Relaxed crystal structures

EuSnBr4 (R-3m), relaxed in r2SCAN+rVV10:
{"group": "R-3m", "cell": {"a": 4.389, "c": 74.576}, "sites": [["Eu", "6c", 0, 0, 0.0835], ["Sn", "3a", 0, 0, 0], ["Sn", "3b", 0, 0, 0.5], ["Br", "6c", 0, 0, 0.1883], ["Br", "6c", 0, 0, 0.2715], ["Br", "6c", 0, 0, 0.355], ["Br", "6c", 0, 0, 0.4385]]}

Eu2SnCl6 (P-3m1), relaxed in r2SCAN+rVV10:
{"group": "P-3m1", "cell": {"a": 4.868, "c": 11.91}, "sites": [["Sn", "1a", 0, 0, 0], ["Eu", "2d", "1/3", "2/3", 0.3324], ["Cl", "2c", 0, 0, 0.249], ["Cl", "2d", "1/3", "2/3", 0.0828], ["Cl", "2d", "1/3", "2/3", 0.5835]]}

Eu2SnBr6 (P-3m1), relaxed in r2SCAN+rVV10:
{"group": "P-3m1", "cell": {"a": 5.14, "c": 12.559}, "sites": [["Sn", "1a", 0, 0, 0], ["Eu", "2d", "1/3", "2/3", 0.3315], ["Br", "2c", 0, 0, 0.2479], ["Br", "2d", "1/3", "2/3", 0.0815], ["Br", "2d", "1/3", "2/3", 0.5837]]}

Eu2SnF6 (P-3m1), relaxed in r2SCAN+rVV10:
{"group": "P-3m1", "cell": {"a": 4.08, "c": 10.065}, "sites": [["Sn", "1a", 0, 0, 0], ["Eu", "2d", "1/3", "2/3", 0.3339], ["F", "2c", 0, 0, 0.2568], ["F", "2d", "1/3", "2/3", 0.0878], ["F", "2d", "1/3", "2/3", 0.5815]]}

NaEuSnF6 (P3), relaxed in r2SCAN+rVV10:
{"group": "P3", "cell": {"a": 6.086, "c": 3.726}, "sites": [["Na", "1a", 0, 0, 0], ["Eu", "1b", "1/3", "2/3", 0.3091], ["Sn", "1c", "2/3", "1/3", 0.707], ["F", "3d", 0.3722, 0.2959, 0.3223], ["F", "3d", 0.6039, 0.6989, 0.8075]]}

Eu2SnCl6 (Immm), relaxed in r2SCAN+rVV10:
{"group": "Immm", "cell": {"a": 4.865, "b": 14.585, "c": 6.883}, "sites": [["Sn", "2a", 0, 0, 0], ["Eu", "4g", 0, 0.3335, 0], ["Cl", "4j", 0.5, 0, 0.2496], ["Cl", "8l", 0, 0.1663, 0.2496]]}

CaEuSnCl6 (P312), relaxed in r2SCAN+rVV10:
{"group": "P312", "cell": {"a": 7.296, "c": 5.706}, "sites": [["Sn", "1a", 0, 0, 0], ["Eu", "1c", "1/3", "2/3", 0], ["Ca", "1e", "2/3", "1/3", 0], ["Cl", "6l", 0.3445, 0.0121, 0.25]]}

CaEuSnCl6 (P3m1), relaxed in r2SCAN+rVV10:
{"group": "P3m1", "cell": {"a": 4.825, "c": 11.739}, "sites": [["Sn", "1a", 0, 0, 0], ["Eu", "1b", "1/3", "2/3", 0.3433], ["Ca", "1c", "2/3", "1/3", 0.6737], ["Cl", "1b", "1/3", "2/3", 0.0877], ["Cl", "1a", 0, 0, 0.2579], ["Cl", "1c", "2/3", "1/3", 0.432], ["Cl", "1b", "1/3", "2/3", 0.5981], ["Cl", "1a", 0, 0, 0.7515], ["Cl", "1c", "2/3", "1/3", 0.9153]]}
